Relaxed crystal structures

Hg2S (Cmcm), relaxed in r2SCAN+rVV10:
{"group": "Cmcm", "cell": {"a": 5.497, "b": 5.319, "c": 10.27}, "sites": [["Hg", "8f", 0, 0.1719, 0.0899], ["S", "4c", 0, 0.5082, 0.25]]}

Hg3S2 (C2/m), relaxed in r2SCAN+rVV10:
{"group": "C2/m", "cell": {"a": 5.177, "b": 5.737, "c": 8.759, "beta": 105.33}, "sites": [["Hg", "2c", 0, 0, 0.5], ["Hg", "4i", 0.869, 0, 0.1077], ["S", "4i", 0.5983, 0, 0.2957]]}

Hg3S2 (C2/m), relaxed in r2SCAN+rVV10:
{"group": "C2/m", "cell": {"a": 11.036, "b": 6.438, "c": 4.16, "beta": 121.58}, "sites": [["Hg", "2d", 0.5, 0, 0.5], ["Hg", "4i", 0.1142, 0, 0.9807], ["S", "4i", 0.311, 0, 0.8671]]}

Hg3SCl2 (P-1), relaxed in r2SCAN+rVV10:
{"group": "P-1", "cell": {"a": 6.631, "b": 4.151, "c": 12.746, "alpha": 96.54, "beta": 101.6, "gamma": 111.06}, "sites": [["Hg", "1a", 0, 0, 0], ["Hg", "1d", 0.5, 0, 0], ["Hg", "2i", 0.7756, 0.0969, 0.3689], ["Hg", "2i", 0.3493, 0.8884, 0.2892], ["S", "2i", 0.3622, 0.3152, 0.1123], ["Cl", "2i", 0.1874, 0.3168, 0.4407], ["Cl", "2i", 0.94, 0.592, 0.2036]]}

Hg5SCl4 (P-1), relaxed in r2SCAN+rVV10:
{"group": "P-1", "cell": {"a": 6.493, "b": 4.16, "c": 20.821, "alpha": 88.46, "beta": 92.74, "gamma": 110.09}, "sites": [["Hg", "1a", 0, 0, 0], ["Hg", "1d", 0.5, 0, 0], ["Hg", "2i", 0.6198, 0.8578, 0.2184], ["Hg", "2i", 0.2238, 0.7005, 0.1716], ["Hg", "2i", 0.3413, 0.6813, 0.4212], ["Hg", "2i", 0.9451, 0.4932, 0.375], ["S", "2i", 0.312, 0.2459, 0.0665], ["Cl", "2i", 1.0021, 0.0338, 0.2625], ["Cl", "2i", 0.8478, 0.469, 0.1222], ["Cl", "2i", 0.7196, 0.8661, 0.4673], ["Cl", "2i", 0.5658, 0.3088, 0.3299]]}
